Trigonal YPdCu4 from first principles

This crystal was derived from YPdAu4 (R3m; itself a constructed crystal) by replacing Au by Cu.

Structure relaxed by r2SCAN in our DFT code. Relaxed separately: the hybrid HSE06 (our DFT code), PBEsol (our DFT code) and the machine-learned potential MACE-MPA-0.

Computing times, on virtual CPUs of a shared AMD EPYC server
Method | k-points | One run
r2SCAN (our DFT code) | 9×9×9 | 68 s on 1 CPU
PBEsol (our DFT code) | 9×9×9 | 52 s on 1 CPU
r2SCAN-L (VASP) | 9×9×9 | not given
r2SCAN+SOC (our DFT code) | 9×9×9 | 89 s on 2 CPUs
HSE06 (our DFT code) | 7×7×7 | 69 s on 4 CPUs
MACE-MPA-0 | n/a | under 1 s on 1 CPU
One run is the wall time to compute the 6-atom cell from scratch, at fixed geometry with those k-points, plus any analysis of its bands, orbitals and charges, which differs between methods.

HSE06 tends to make a metal's bands too wide and its moments too large, so a GGA is often nearer to measurement. The density of states is a broadened average over interpolated bands, and can be 20% or more from the value at the Fermi level itself. A review of the runs doubts the density of states, as the average over energy may be far from the value at the Fermi level itself, and can even change the other way.

Trigonal, R3m (No. 160, hexagonal axes), with a = 4.897 Å, c = 12.962 Å
Y 3a (0, 0, 0.9983)
Pd 3a (0, 0, 0.3686)
Cu 3a (0, 0, 0.7704), 9b (0.1671, 0.3342, 0.1993)

At 0 K, r2SCAN finds no imaginary vibration at the zone centre.

Formation energy (eV/atom): r2SCAN gives −0.310, HSE06 gives −0.363, PBEsol gives −0.303, MACE-MPA-0 gives −0.316
Volume per atom (Å³): r2SCAN gives 14.96, HSE06 gives 15.34, PBEsol gives 14.62, MACE-MPA-0 gives 15.59
Bulk modulus (GPa): PBEsol gives 129, MACE-MPA-0 gives 95
Density of states at E_F (states/eV per atom): r2SCAN gives 0.53, HSE06 gives 0.48, PBEsol gives 0.53
Shear modulus (GPa): PBEsol gives 51, MACE-MPA-0 gives 39
Debye temperature from elasticity (K): PBEsol gives 333, MACE-MPA-0 gives 296
Highest phonon at Γ (cm⁻¹): r2SCAN gives 306, HSE06 gives 293, PBEsol gives 318, MACE-MPA-0 gives 272

It has no band gap in r2SCAN. It has none in HSE06 either.